Relaxed structures from a DFT study of these cases:
- a 2-atom Al cluster on α-cristobalite SiO2(101) with 4.9 F per nm²
- a single Al adatom on α-cristobalite SiO2(101) with 4.9 F per nm²
- a 3-atom Al cluster on α-cristobalite SiO2(101) with 4.9 F per nm²
- a 4-atom Al cluster on α-cristobalite SiO2(101) with 4.9 F per nm²
- a 5-atom Al cluster on α-cristobalite SiO2(101) with 4.9 F per nm²
- a 6-atom Al cluster on α-cristobalite SiO2(101) with 4.9 F per nm²

They can include metastable forms and reference structures, such as a clean host or a free molecule. Learned potentials proposed many of the starting structures, and made any amorphous part.

A slab (Al4F8H8O56Si32), relaxed in r2SCAN+rVV10 with the first 40 atoms held:
108
Lattice="12.8567 0 0 -2.0524 12.6918 0 0 0 26.7" pbc="T T F"
H 7.08 2.814 2
H 3.353 5.987 2
H -0.375 9.16 2
H 8.755 12.333 2
H 1.73 0.184 2.474
H 10.859 3.357 2.474
H 7.132 6.53 2.474
H 3.405 9.703 2.474
O 5.86 1.102 3.332
O 2.133 4.275 3.332
O 11.262 7.448 3.332
O 7.535 10.621 3.332
Si 6.589 2.542 3.355
Si 2.862 5.715 3.355
Si -0.866 8.888 3.355
Si 8.264 12.061 3.355
Si 2.254 0.294 3.843
O 9.267 0.518 3.774
Si 11.383 3.467 3.843
O 5.539 3.691 3.774
Si 7.656 6.64 3.843
O 1.812 6.864 3.774
Si 3.929 9.813 3.843
O 10.941 10.037 3.774
O 0 2.816 3.898
O 9.129 5.989 3.898
O 5.402 9.162 3.898
O 1.675 12.335 3.898
Si 5.232 0.017 4.345
O 2.383 1.84 4.29
Si 1.505 3.19 4.345
O 11.512 5.013 4.29
Si 10.634 6.363 4.345
O 7.785 8.186 4.29
Si 6.907 9.536 4.345
O 4.058 11.359 4.29
O 7.806 2.578 4.414
O 4.078 5.75 4.414
O 0.351 8.923 4.414
O 9.48 12.096 4.414
Si 9.104 1.719 4.847
Si 5.376 4.892 4.845
Si 1.649 8.065 4.845
Si 10.779 11.239 4.847
O 10.407 2.674 4.865
O 6.68 5.846 4.865
O 2.953 9.019 4.866
O -0.773 12.192 4.865
O 5.263 0.643 5.835
O 1.541 3.831 5.828
O 10.667 6.987 5.834
O 6.933 10.161 5.836
O 8.901 1.127 6.333
O 5.171 4.297 6.33
O 1.443 7.472 6.33
O 10.581 10.654 6.336
Si 4.705 0.362 7.322
O 0.236 2.089 7.252
Si 0.967 3.53 7.305
O 9.346 5.275 7.303
Si 10.097 6.706 7.316
O 5.625 8.45 7.315
Si 6.373 9.883 7.322
O 1.918 11.614 7.314
O 3.655 1.515 7.732
O -0.084 4.679 7.726
O 9.052 7.867 7.715
O 5.331 11.043 7.733
Si 9.505 1.28 7.827
Si 5.77 4.448 7.825
Si 2.043 7.614 7.825
Si -1.677 10.802 7.833
O 10.977 0.626 7.898
O 7.238 3.784 7.904
O 3.514 6.957 7.899
O -0.205 10.147 7.906
O 9.643 2.834 8.244
O 5.915 6 8.244
Si 12.49 1.006 8.286
Si 8.748 4.167 8.308
Si 5.023 7.336 8.31
O 2.185 9.165 8.253
Si 1.307 10.51 8.315
O -1.537 12.356 8.254
O 5.914 0.404 8.39
O 2.168 3.556 8.383
O 11.303 6.732 8.388
O 7.582 9.913 8.39
O 8.519 0.504 8.833
Si 3.483 2.722 8.791
O 4.776 3.675 8.829
Si -0.245 5.884 8.791
O 1.055 6.831 8.824
Si 8.893 9.066 8.786
O 10.196 10.002 8.822
Si 5.17 12.249 8.795
F 12.564 1.669 9.713
F 8.793 4.748 9.768
F 5.065 7.909 9.774
F 1.366 11.091 9.775
F 3.282 2.132 10.23
F -0.444 5.294 10.228
F 8.691 8.448 10.214
F 4.964 11.658 10.232
Al 10.361 10.558 12.448
Al -0.921 12.549 12.423
Al 7.883 11.23 12.455
Al 11.508 0.516 12.662

A slab (Al4F8H8O56Si32), relaxed in r2SCAN+rVV10 with the first 40 atoms held:
108
Lattice="12.8567 0 0 -2.0524 12.6918 0 0 0 26.7" pbc="T T F"
H 7.08 2.814 2
H 3.353 5.987 2
H -0.375 9.16 2
H 8.755 12.333 2
H 1.73 0.184 2.474
H 10.859 3.357 2.474
H 7.132 6.53 2.474
H 3.405 9.703 2.474
O 5.86 1.102 3.332
O 2.133 4.275 3.332
O 11.262 7.448 3.332
O 7.535 10.621 3.332
Si 6.589 2.542 3.355
Si 2.862 5.715 3.355
Si -0.866 8.888 3.355
Si 8.264 12.061 3.355
Si 2.254 0.294 3.843
O 9.267 0.518 3.774
Si 11.383 3.467 3.843
O 5.539 3.691 3.774
Si 7.656 6.64 3.843
O 1.812 6.864 3.774
Si 3.929 9.813 3.843
O 10.941 10.037 3.774
O 0 2.816 3.898
O 9.129 5.989 3.898
O 5.402 9.162 3.898
O 1.675 12.335 3.898
Si 5.232 0.017 4.345
O 2.383 1.84 4.29
Si 1.505 3.19 4.345
O 11.512 5.013 4.29
Si 10.634 6.363 4.345
O 7.785 8.186 4.29
Si 6.907 9.536 4.345
O 4.058 11.359 4.29
O 7.806 2.578 4.414
O 4.078 5.75 4.414
O 0.351 8.923 4.414
O 9.48 12.096 4.414
Si 9.104 1.719 4.846
Si 5.376 4.892 4.847
Si 1.649 8.065 4.845
Si 10.778 11.238 4.845
O 10.409 2.673 4.865
O 6.68 5.847 4.865
O 2.953 9.019 4.865
O -0.774 12.192 4.865
O 5.259 0.641 5.836
O 1.533 3.816 5.835
O 10.668 7.003 5.829
O 6.939 10.16 5.834
O 8.902 1.134 6.335
O 5.174 4.301 6.333
O 1.444 7.471 6.33
O 10.574 10.646 6.331
Si 4.7 0.366 7.324
O 0.243 2.098 7.321
Si 0.977 3.538 7.322
O 9.366 5.263 7.261
Si 10.098 6.706 7.307
O 5.619 8.452 7.307
Si 6.37 9.883 7.317
O 1.899 11.626 7.317
O 3.659 1.528 7.732
O -0.073 4.691 7.731
O 9.046 7.854 7.727
O 5.326 11.045 7.714
Si 9.504 1.28 7.83
Si 5.778 4.455 7.827
Si 2.043 7.622 7.825
Si -1.684 10.789 7.826
O 10.977 0.625 7.895
O 7.25 3.801 7.897
O 3.512 6.96 7.902
O -0.212 10.133 7.898
O 5.917 6.009 8.242
O 2.188 9.175 8.243
Si 12.485 0.991 8.316
O 9.645 2.834 8.253
Si 8.763 4.176 8.288
Si 5.021 7.342 8.309
Si 1.297 10.511 8.312
O -1.542 12.341 8.253
O 5.91 0.397 8.391
O 2.189 3.582 8.386
O 11.3 6.733 8.383
O 7.578 9.909 8.387
O 8.524 0.483 8.825
Si 3.494 2.733 8.794
O 4.791 3.679 8.833
Si -0.244 5.897 8.792
O 1.05 6.849 8.829
Si 8.885 9.06 8.791
O 10.186 10.005 8.825
Si 5.167 12.242 8.789
F 8.837 4.823 9.722
F 12.528 1.566 9.779
F 5.065 7.92 9.77
F 1.339 11.082 9.776
F 3.278 2.139 10.229
F -0.448 5.307 10.23
F 8.684 8.469 10.228
F 4.961 11.616 10.213
Al 9.854 2.874 12.426
Al 7.372 3.542 12.466
Al 5.811 1.545 12.553
Al 8.288 0.894 12.715

A slab (Al4F8H8O56Si32, net moment 2 μB), relaxed in r2SCAN+rVV10 with the first 40 atoms held:
108
Lattice="12.8567 0 0 -2.0524 12.6918 0 0 0 26.7" pbc="T T F"
H 7.08 2.814 2
H 3.353 5.987 2
H -0.375 9.16 2
H 8.755 12.333 2
H 1.73 0.184 2.474
H 10.859 3.357 2.474
H 7.132 6.53 2.474
H 3.405 9.703 2.474
O 5.86 1.102 3.332
O 2.133 4.275 3.332
O 11.262 7.448 3.332
O 7.535 10.621 3.332
Si 6.589 2.542 3.355
Si 2.862 5.715 3.355
Si -0.866 8.888 3.355
Si 8.264 12.061 3.355
Si 2.254 0.294 3.843
O 9.267 0.518 3.774
Si 11.383 3.467 3.843
O 5.539 3.691 3.774
Si 7.656 6.64 3.843
O 1.812 6.864 3.774
Si 3.929 9.813 3.843
O 10.941 10.037 3.774
O 0 2.816 3.898
O 9.129 5.989 3.898
O 5.402 9.162 3.898
O 1.675 12.335 3.898
Si 5.232 0.017 4.345
O 2.383 1.84 4.29
Si 1.505 3.19 4.345
O 11.512 5.013 4.29
Si 10.634 6.363 4.345
O 7.785 8.186 4.29
Si 6.907 9.536 4.345
O 4.058 11.359 4.29
O 7.806 2.578 4.414
O 4.078 5.75 4.414
O 0.351 8.923 4.414
O 9.48 12.096 4.414
Si 9.103 1.719 4.846
Si 5.377 4.891 4.848
Si 1.649 8.065 4.846
Si 10.778 11.238 4.845
O 10.408 2.672 4.866
O 6.68 5.848 4.865
O 2.953 9.02 4.866
O -0.774 12.192 4.866
O 5.263 0.645 5.834
O 1.531 3.821 5.832
O 10.671 7.006 5.827
O 6.934 10.161 5.835
O 8.899 1.128 6.332
O 5.184 4.3 6.335
O 1.447 7.471 6.331
O 10.575 10.643 6.331
Si 4.703 0.379 7.322
O 0.236 2.112 7.323
Si 0.974 3.55 7.321
O 9.362 5.28 7.268
Si 10.102 6.717 7.308
O 5.622 8.466 7.331
Si 6.374 9.896 7.324
O 1.905 11.636 7.325
O 3.658 1.541 7.72
O -0.073 4.707 7.727
O 9.053 7.872 7.723
O 5.337 11.063 7.727
Si 9.508 1.285 7.823
Si 5.782 4.457 7.832
Si 2.047 7.627 7.825
Si -1.676 10.796 7.823
O 10.978 0.622 7.892
O 7.257 3.806 7.913
O 3.516 6.964 7.905
O -0.205 10.139 7.896
O 9.657 2.84 8.232
O 5.922 6.013 8.242
O 2.197 9.182 8.237
O -1.534 12.35 8.241
Si 12.486 0.995 8.312
Si 8.774 4.182 8.293
Si 5.024 7.343 8.319
Si 1.304 10.516 8.311
O 5.914 0.417 8.388
O 2.188 3.596 8.381
O 11.304 6.749 8.384
O 7.589 9.928 8.386
O 8.526 0.511 8.836
Si 3.489 2.739 8.791
O 4.789 3.682 8.833
Si -0.242 5.908 8.793
O 1.054 6.861 8.833
Si 8.893 9.074 8.789
O 10.196 10.017 8.831
Si 5.17 12.263 8.797
F 8.874 4.803 9.735
F 12.523 1.558 9.779
F 5.066 7.904 9.788
F 1.342 11.077 9.78
F 3.253 2.126 10.214
F -0.445 5.318 10.23
F 8.687 8.48 10.225
F 4.964 11.653 10.227
Al 6.888 2.664 11.78
Al 6.692 5.05 12.639
Al 5.289 1.051 12.937
Al 5.203 3.414 13.891

A slab (Al4F8H8O56Si32, net moment 2 μB), relaxed in r2SCAN+rVV10 with the first 40 atoms held:
108
Lattice="12.8567 0 0 -2.0524 12.6918 0 0 0 26.7" pbc="T T F"
H 7.08 2.814 2
H 3.353 5.987 2
H -0.375 9.16 2
H 8.755 12.333 2
H 1.73 0.184 2.474
H 10.859 3.357 2.474
H 7.132 6.53 2.474
H 3.405 9.703 2.474
O 5.86 1.102 3.332
O 2.133 4.275 3.332
O 11.262 7.448 3.332
O 7.535 10.621 3.332
Si 6.589 2.542 3.355
Si 2.862 5.715 3.355
Si -0.866 8.888 3.355
Si 8.264 12.061 3.355
Si 2.254 0.294 3.843
O 9.267 0.518 3.774
Si 11.383 3.467 3.843
O 5.539 3.691 3.774
Si 7.656 6.64 3.843
O 1.812 6.864 3.774
Si 3.929 9.813 3.843
O 10.941 10.037 3.774
O 0 2.816 3.898
O 9.129 5.989 3.898
O 5.402 9.162 3.898
O 1.675 12.335 3.898
Si 5.232 0.017 4.345
O 2.383 1.84 4.29
Si 1.505 3.19 4.345
O 11.512 5.013 4.29
Si 10.634 6.363 4.345
O 7.785 8.186 4.29
Si 6.907 9.536 4.345
O 4.058 11.359 4.29
O 7.806 2.578 4.414
O 4.078 5.75 4.414
O 0.351 8.923 4.414
O 9.48 12.096 4.414
Si 9.103 1.718 4.845
Si 5.377 4.892 4.847
Si 1.649 8.064 4.846
Si 10.778 11.237 4.845
O 10.408 2.673 4.867
O 6.68 5.848 4.866
O 2.953 9.02 4.867
O -0.774 12.192 4.867
O 5.264 0.646 5.833
O 1.531 3.819 5.833
O 10.669 7.004 5.829
O 6.933 10.166 5.834
O 8.899 1.123 6.33
O 5.187 4.3 6.335
O 1.447 7.471 6.332
O 10.574 10.644 6.331
Si 4.704 0.376 7.321
O 0.233 2.111 7.322
Si 0.974 3.547 7.322
O 9.365 5.284 7.282
Si 10.106 6.72 7.313
O 5.626 8.464 7.32
Si 6.375 9.897 7.323
O 1.911 11.631 7.322
O 3.655 1.534 7.719
O -0.071 4.707 7.73
O 9.057 7.874 7.726
O 5.338 11.061 7.734
Si 9.511 1.282 7.82
Si 5.788 4.458 7.831
Si 2.051 7.627 7.825
Si -1.672 10.797 7.822
O 10.979 0.614 7.888
O 7.262 3.805 7.917
O 3.52 6.963 7.9
O -0.202 10.136 7.889
O 9.666 2.838 8.22
O 5.926 6.015 8.239
O 2.201 9.181 8.237
O -1.527 12.351 8.236
Si 12.486 0.992 8.31
Si 8.78 4.177 8.297
Si 5.027 7.345 8.312
Si 1.305 10.514 8.311
O 5.916 0.42 8.385
O 2.188 3.591 8.383
O 11.312 6.755 8.384
O 7.591 9.929 8.385
O 8.524 0.518 8.835
Si 3.491 2.736 8.787
O 4.795 3.674 8.825
Si -0.237 5.91 8.795
O 1.062 6.858 8.834
Si 8.897 9.079 8.789
O 10.2 10.021 8.832
Si 5.17 12.266 8.799
F 8.883 4.773 9.75
F 12.523 1.556 9.777
F 5.072 7.922 9.777
F 1.339 11.078 9.778
F 3.272 2.125 10.214
F -0.444 5.319 10.231
F 8.687 8.486 10.226
F 4.961 11.674 10.234
Al 6.329 3.551 12.1
Al 6.712 6.062 12.311
Al 4.351 2.738 13.492
Al 4.838 5.219 13.807

A slab (Al4F8H8O56Si32), relaxed in r2SCAN+rVV10 with the first 40 atoms held:
108
Lattice="12.8567 0 0 -2.0524 12.6918 0 0 0 26.7" pbc="T T F"
H 7.08 2.814 2
H 3.353 5.987 2
H -0.375 9.16 2
H 8.755 12.333 2
H 1.73 0.184 2.474
H 10.859 3.357 2.474
H 7.132 6.53 2.474
H 3.405 9.703 2.474
O 5.86 1.102 3.332
O 2.133 4.275 3.332
O 11.262 7.448 3.332
O 7.535 10.621 3.332
Si 6.589 2.542 3.355
Si 2.862 5.715 3.355
Si -0.866 8.888 3.355
Si 8.264 12.061 3.355
Si 2.254 0.294 3.843
O 9.267 0.518 3.774
Si 11.383 3.467 3.843
O 5.539 3.691 3.774
Si 7.656 6.64 3.843
O 1.812 6.864 3.774
Si 3.929 9.813 3.843
O 10.941 10.037 3.774
O 0 2.816 3.898
O 9.129 5.989 3.898
O 5.402 9.162 3.898
O 1.675 12.335 3.898
Si 5.232 0.017 4.345
O 2.383 1.84 4.29
Si 1.505 3.19 4.345
O 11.512 5.013 4.29
Si 10.634 6.363 4.345
O 7.785 8.186 4.29
Si 6.907 9.536 4.345
O 4.058 11.359 4.29
O 7.806 2.578 4.414
O 4.078 5.75 4.414
O 0.351 8.923 4.414
O 9.48 12.096 4.414
Si 9.104 1.72 4.846
Si 5.377 4.893 4.848
Si 1.644 8.062 4.845
Si 10.778 11.237 4.844
O 10.409 2.673 4.867
O 6.681 5.847 4.865
O 2.951 9.016 4.869
O -0.774 12.191 4.867
O 5.26 0.648 5.834
O 1.537 3.827 5.825
O 10.673 7.006 5.822
O 6.959 10.178 5.83
O 8.905 1.131 6.335
O 5.186 4.312 6.34
O 1.42 7.463 6.332
O 10.578 10.64 6.331
Si 4.749 0.35 7.335
Si 1.023 3.575 7.334
Si 10.234 6.717 7.345
O 5.768 8.392 7.29
Si 6.447 9.853 7.325
O 1.989 11.587 7.329
O 0.307 2.122 7.37
O 9.533 5.26 7.392
O -0.022 4.723 7.745
O 3.603 6.99 7.749
O 11.03 0.613 7.831
Si 9.548 1.254 7.814
O 3.684 1.468 7.794
O 7.336 3.827 7.808
Si 5.839 4.433 7.817
Si 2.116 7.592 7.777
O 9.15 7.834 7.786
O -0.163 10.13 7.842
Si -1.634 10.791 7.805
O 5.373 10.97 7.777
O -1.482 12.342 8.223
Si 12.527 0.979 8.297
O 9.683 2.793 8.281
O 2.296 3.617 8.329
Si 8.826 4.154 8.319
O 5.95 5.972 8.295
O 11.504 6.828 8.327
Si 5.085 7.322 8.287
O 2.208 9.13 8.259
Si 1.338 10.481 8.295
O 5.994 0.386 8.361
O 7.673 9.909 8.376
O 8.598 0.435 8.825
Si 3.555 2.731 8.801
O 4.918 3.58 8.819
Si 8.973 9.065 8.808
O 10.27 10.016 8.846
Si 5.225 12.21 8.799
O 1.246 6.74 8.88
Si -0.237 5.801 8.991
F 5.061 7.977 9.715
F 12.506 1.486 9.792
F 8.779 4.696 9.797
F 1.34 11.034 9.771
F 3.287 2.201 10.252
F 8.773 8.504 10.264
F 4.995 11.667 10.252
F 3.36 5.811 10.466
Al 1.774 6.26 10.737
Al -0.126 4.443 11.13
Al 11.753 6.635 11.603
Al 0.792 8.381 12.023

A slab (Al4F8H8O56Si32, net moment 2 μB), relaxed in PBEsol with the first 40 atoms held:
108
Lattice="12.8567 0 0 -2.0524 12.6918 0 0 0 26.7" pbc="T T F"
H 7.08 2.814 2
H 3.353 5.987 2
H -0.375 9.16 2
H 8.755 12.333 2
H 1.73 0.184 2.474
H 10.859 3.357 2.474
H 7.132 6.53 2.474
H 3.405 9.703 2.474
O 5.86 1.102 3.332
O 2.133 4.275 3.332
O 11.262 7.448 3.332
O 7.535 10.621 3.332
Si 6.589 2.542 3.355
Si 2.862 5.715 3.355
Si -0.866 8.888 3.355
Si 8.264 12.061 3.355
Si 2.254 0.294 3.843
O 9.267 0.518 3.774
Si 11.383 3.467 3.843
O 5.539 3.691 3.774
Si 7.656 6.64 3.843
O 1.812 6.864 3.774
Si 3.929 9.813 3.843
O 10.941 10.037 3.774
O 0 2.816 3.898
O 9.129 5.989 3.898
O 5.402 9.162 3.898
O 1.675 12.335 3.898
Si 5.232 0.017 4.345
O 2.383 1.84 4.29
Si 1.505 3.19 4.345
O 11.512 5.013 4.29
Si 10.634 6.363 4.345
O 7.785 8.186 4.29
Si 6.907 9.536 4.345
O 4.058 11.359 4.29
O 7.806 2.578 4.414
O 4.078 5.75 4.414
O 0.351 8.923 4.414
O 9.48 12.096 4.414
Si 9.107 1.718 4.859
O 10.414 2.675 4.882
Si 5.379 4.891 4.858
O 6.686 5.848 4.882
Si 1.652 8.064 4.858
O 2.96 9.021 4.882
Si 10.781 11.237 4.859
O -0.767 12.194 4.882
O 5.262 0.637 5.848
O 1.539 3.819 5.843
O 10.666 6.984 5.846
O 6.935 10.156 5.847
O 8.903 1.131 6.355
O 5.174 4.303 6.354
O 1.446 7.478 6.354
O 10.578 10.655 6.357
Si 4.713 0.371 7.348
O 0.237 2.099 7.327
Si 0.979 3.54 7.338
Si 10.107 6.719 7.343
Si 6.385 9.893 7.348
O 9.35 5.286 7.353
O 5.629 8.459 7.364
O 1.914 11.624 7.365
O -0.074 4.701 7.748
O 9.06 7.888 7.739
O 3.662 1.535 7.752
O 5.338 11.06 7.754
O 10.983 0.612 7.93
Si 9.515 1.288 7.854
O 7.249 3.776 7.933
Si 5.782 4.457 7.854
O 3.523 6.949 7.93
Si 2.054 7.625 7.855
O -0.2 10.129 7.93
Si -1.671 10.805 7.859
O 9.67 2.843 8.282
O 5.941 6.01 8.286
O 2.212 9.177 8.294
O -1.512 12.358 8.294
O 5.923 0.427 8.423
Si 12.492 1.002 8.354
O 2.186 3.589 8.417
Si 8.757 4.171 8.361
O 11.318 6.764 8.418
Si 5.03 7.34 8.364
O 7.597 9.944 8.421
Si 1.306 10.511 8.367
Si 3.495 2.735 8.828
Si -0.234 5.901 8.827
Si 8.902 9.08 8.828
Si 5.179 12.261 8.831
O 8.531 0.522 8.881
O 4.795 3.69 8.879
O 1.07 6.851 8.876
O 10.209 10.022 8.879
F 12.543 1.611 9.811
F 8.789 4.732 9.837
F 5.059 7.897 9.842
F 1.339 11.073 9.844
F 3.287 2.142 10.274
F -0.443 5.31 10.272
F 8.686 8.463 10.262
F 4.969 11.668 10.277
Al 10.033 10.508 12.876
Al 7.612 11.29 12.926
Al -1.175 12.458 12.879
Al 11.31 0.546 13.012

A slab (Al4F8H8O56Si32, net moment 2 μB), relaxed in rev-vdW-DF2 with the first 40 atoms held:
108
Lattice="12.8567 0 0 -2.0524 12.6918 0 0 0 26.7" pbc="T T F"
H 7.08 2.814 2
H 3.353 5.987 2
H -0.375 9.16 2
H 8.755 12.333 2
H 1.73 0.184 2.474
H 10.859 3.357 2.474
H 7.132 6.53 2.474
H 3.405 9.703 2.474
O 5.86 1.102 3.332
O 2.133 4.275 3.332
O 11.262 7.448 3.332
O 7.535 10.621 3.332
Si 6.589 2.542 3.355
Si 2.862 5.715 3.355
Si -0.866 8.888 3.355
Si 8.264 12.061 3.355
Si 2.254 0.294 3.843
O 9.267 0.518 3.774
Si 11.383 3.467 3.843
O 5.539 3.691 3.774
Si 7.656 6.64 3.843
O 1.812 6.864 3.774
Si 3.929 9.813 3.843
O 10.941 10.037 3.774
O 0 2.816 3.898
O 9.129 5.989 3.898
O 5.402 9.162 3.898
O 1.675 12.335 3.898
Si 5.232 0.017 4.345
O 2.383 1.84 4.29
Si 1.505 3.19 4.345
O 11.512 5.013 4.29
Si 10.634 6.363 4.345
O 7.785 8.186 4.29
Si 6.907 9.536 4.345
O 4.058 11.359 4.29
O 7.806 2.578 4.414
O 4.078 5.75 4.414
O 0.351 8.923 4.414
O 9.48 12.096 4.414
Si 9.105 1.715 4.865
O 10.415 2.674 4.892
Si 5.377 4.888 4.864
O 6.688 5.847 4.892
Si 1.65 8.061 4.864
O 2.961 9.02 4.892
Si 10.78 11.234 4.866
O -0.765 12.193 4.891
O 5.261 0.647 5.848
O 1.541 3.837 5.84
O 10.668 6.993 5.846
O 6.933 10.168 5.847
O 8.889 1.114 6.358
O 5.162 4.285 6.356
O 1.434 7.46 6.357
O 10.569 10.639 6.361
Si 4.69 0.366 7.341
O 0.227 2.08 7.268
Si 0.955 3.534 7.323
O 9.337 5.268 7.322
Si 10.084 6.713 7.334
O 5.615 8.442 7.33
Si 6.36 9.888 7.34
O 1.905 11.606 7.335
O 3.623 1.521 7.744
O -0.114 4.685 7.738
O 9.022 7.876 7.722
O 5.299 11.049 7.745
O 10.979 0.583 7.926
Si 9.507 1.264 7.86
O 7.241 3.745 7.936
Si 5.772 4.433 7.86
O 3.517 6.917 7.932
Si 2.044 7.599 7.861
O -0.206 10.102 7.938
Si -1.679 10.784 7.867
Si 12.494 0.993 8.323
O 9.673 2.825 8.281
Si 8.755 4.155 8.347
O 5.944 5.993 8.282
Si 5.028 7.325 8.348
O 2.213 9.158 8.294
O -1.509 12.345 8.292
O 5.895 0.424 8.43
O 2.15 3.577 8.424
O 11.285 6.754 8.428
O 7.564 9.936 8.429
Si 1.307 10.496 8.355
Si 3.463 2.72 8.83
Si -0.265 5.882 8.83
Si 8.871 9.063 8.825
Si 5.15 12.247 8.834
O 8.514 0.498 8.885
O 4.771 3.671 8.881
O 1.049 6.825 8.877
O 10.188 9.999 8.879
F 12.561 1.663 9.76
F 8.796 4.743 9.819
F 5.067 7.909 9.822
F 1.355 11.085 9.828
F 3.254 2.113 10.277
F -0.474 5.274 10.273
F 8.653 8.421 10.254
F 4.936 11.639 10.28
Al 10.311 10.57 12.608
Al 7.855 11.32 12.603
Al -0.938 12.588 12.617
Al 11.505 0.64 12.767

A slab (Al4F8H8O56Si32, net moment 2 μB), relaxed in PBEsol with the first 40 atoms held:
108
Lattice="12.8567 0 0 -2.0524 12.6918 0 0 0 26.7" pbc="T T F"
H 7.08 2.814 2
H 3.353 5.987 2
H -0.375 9.16 2
H 8.755 12.333 2
H 1.73 0.184 2.474
H 10.859 3.357 2.474
H 7.132 6.53 2.474
H 3.405 9.703 2.474
O 5.86 1.102 3.332
O 2.133 4.275 3.332
O 11.262 7.448 3.332
O 7.535 10.621 3.332
Si 6.589 2.542 3.355
Si 2.862 5.715 3.355
Si -0.866 8.888 3.355
Si 8.264 12.061 3.355
Si 2.254 0.294 3.843
O 9.267 0.518 3.774
Si 11.383 3.467 3.843
O 5.539 3.691 3.774
Si 7.656 6.64 3.843
O 1.812 6.864 3.774
Si 3.929 9.813 3.843
O 10.941 10.037 3.774
O 0 2.816 3.898
O 9.129 5.989 3.898
O 5.402 9.162 3.898
O 1.675 12.335 3.898
Si 5.232 0.017 4.345
O 2.383 1.84 4.29
Si 1.505 3.19 4.345
O 11.512 5.013 4.29
Si 10.634 6.363 4.345
O 7.785 8.186 4.29
Si 6.907 9.536 4.345
O 4.058 11.359 4.29
O 7.806 2.578 4.414
O 4.078 5.75 4.414
O 0.351 8.923 4.414
O 9.48 12.096 4.414
Si 9.106 1.718 4.858
O 10.415 2.675 4.883
Si 5.38 4.891 4.86
O 6.686 5.85 4.882
Si 1.652 8.064 4.858
O 2.959 9.022 4.883
Si 10.781 11.237 4.858
O -0.768 12.194 4.883
O 5.262 0.638 5.846
O 1.531 3.812 5.845
O 10.669 6.997 5.841
O 6.932 10.155 5.847
O 8.901 1.133 6.355
O 5.184 4.304 6.358
O 1.447 7.477 6.354
O 10.577 10.649 6.354
Si 4.709 0.384 7.347
Si 0.982 3.555 7.348
O 9.357 5.284 7.322
Si 10.106 6.722 7.335
Si 6.379 9.904 7.349
O 0.235 2.117 7.373
O 5.619 8.473 7.378
O 1.903 11.641 7.373
O 3.662 1.555 7.738
O -0.069 4.722 7.745
O 9.055 7.887 7.741
O 5.34 11.08 7.745
O 10.982 0.611 7.926
Si 9.514 1.292 7.853
O 7.258 3.792 7.947
Si 5.786 4.464 7.861
O 3.519 6.953 7.937
Si 2.053 7.635 7.854
O -0.201 10.127 7.929
Si -1.67 10.804 7.853
O 9.677 2.848 8.277
O 5.942 6.021 8.283
O 2.218 9.19 8.28
O -1.512 12.358 8.284
O 5.922 0.44 8.419
Si 12.487 0.997 8.368
O 2.198 3.618 8.414
Si 8.772 4.183 8.352
O 11.311 6.772 8.416
Si 5.025 7.346 8.371
O 7.597 9.952 8.418
Si 1.304 10.518 8.367
Si 3.496 2.746 8.827
Si -0.236 5.918 8.827
Si 8.899 9.085 8.823
Si 5.176 12.273 8.832
O 8.535 0.527 8.885
O 4.8 3.694 8.883
O 1.062 6.875 8.881
O 10.205 10.031 8.879
F 12.516 1.545 9.848
F 8.854 4.784 9.813
F 1.334 11.064 9.85
F 5.057 7.89 9.855
F 3.257 2.128 10.257
F -0.445 5.322 10.269
F 8.684 8.486 10.265
F 4.959 11.659 10.268
Al 6.899 2.675 12.008
Al 6.714 5.057 12.887
Al 5.289 1.064 13.156
Al 5.193 3.427 14.112
